Relaxed point defects in Ti21Ge11 (Amm2)

Each is one defect in a periodic cell, named by the atoms that it adds and removes. Nearby atoms may have rearranged, and its site needn't be the most stable one. Unless it was free, the lattice is the bulk crystal's, which may come from another functional.

One Ti vacancy (Ge33Ti62, net moment 0.1 μB), relaxed in r2SCAN:
95
Lattice="10.4055 0 0 0 6.5763 -11.3311 0 6.5763 11.3311" pbc="T T T"
Ti 10.378 6.576 -9.493
Ti 5.176 6.576 -9.444
Ge 2.569 6.576 -8.402
Ge 7.782 6.576 -8.402
Ti 3.878 4.39 -7.554
Ti 6.473 4.39 -7.554
Ti 1.277 4.477 -7.555
Ti 9.074 4.477 -7.555
Ti 1.277 8.676 -7.555
Ti 9.074 8.676 -7.555
Ti 3.878 8.762 -7.554
Ti 6.473 8.762 -7.554
Ge 5.176 6.576 -6.729
Ti 2.642 6.576 -5.657
Ti 7.709 6.576 -5.657
Ge 2.572 4.048 -5.252
Ge 7.779 4.048 -5.252
Ge 2.572 9.105 -5.252
Ge 7.779 9.105 -5.252
Ti 10.378 5.045 -4.782
Ti 10.378 8.108 -4.782
Ti 5.176 4.931 -4.729
Ti 5.176 8.221 -4.729
Ti 1.281 2.244 -3.806
Ti 9.07 2.244 -3.806
Ti 1.281 10.909 -3.806
Ti 9.07 10.909 -3.806
Ti 2.601 4.942 -2.829
Ti 7.75 4.942 -2.829
Ti 2.601 8.211 -2.829
Ti 7.75 8.211 -2.829
Ge 5.175 4.021 -2.311
Ge 10.378 4.016 -2.345
Ge 5.175 9.132 -2.311
Ge 10.378 9.137 -2.345
Ti 10.378 6.576 -2.068
Ti 5.176 6.576 -1.851
Ge 2.6 2.563 -1.479
Ge 7.751 2.563 -1.479
Ge 2.6 10.59 -1.479
Ge 7.751 10.59 -1.479
Ti 10.378 1.577 -0.99
Ti 10.378 11.576 -0.99
Ti 5.176 1.657 -0.947
Ti 5.176 11.496 -0.947
Ge 2.427 6.576 -0.777
Ge 7.924 6.576 -0.777
Ti 1.277 4.329 -0.015
Ti 9.074 4.329 -0.015
Ti 3.883 4.398 0.002
Ti 6.468 4.398 0.002
Ti 1.277 8.824 -0.015
Ti 3.883 8.755 0.002
Ti 6.468 8.755 0.002
Ti 9.074 8.824 -0.015
Ti 10.378 6.576 0.683
Ti 2.597 1.646 0.935
Ti 7.754 1.646 0.935
Ge 5.175 6.576 0.853
Ti 2.597 11.506 0.935
Ti 7.754 11.507 0.935
Ge 10.378 2.537 1.465
Ge 5.175 2.557 1.468
Ge 5.175 10.595 1.468
Ge 10.378 10.616 1.465
Ti 2.551 6.576 1.979
Ti 7.8 6.576 1.978
Ge 2.568 3.997 2.322
Ge 7.783 3.997 2.322
Ge 2.568 9.156 2.322
Ge 7.783 9.156 2.322
Ti 5.175 4.919 2.83
Ti 10.378 5 2.79
Ti 5.175 8.234 2.83
Ti 10.378 8.153 2.79
Ti 2.6 4.904 4.735
Ti 7.751 4.904 4.735
Ti 2.6 8.249 4.735
Ti 7.751 8.249 4.735
Ge 5.175 4.016 5.239
Ge 10.378 3.958 5.2
Ge 5.175 9.136 5.239
Ge 10.378 9.195 5.2
Ti 10.378 6.576 5.449
Ti 5.175 6.576 5.685
Ge 2.427 6.576 6.751
Ge 7.924 6.576 6.751
Ti 3.883 4.395 7.533
Ti 6.468 4.395 7.533
Ti 3.883 8.758 7.533
Ti 6.468 8.758 7.533
Ti 10.378 6.576 8.208
Ge 5.176 6.576 8.395
Ti 2.563 6.576 9.493
Ti 7.788 6.576 9.493
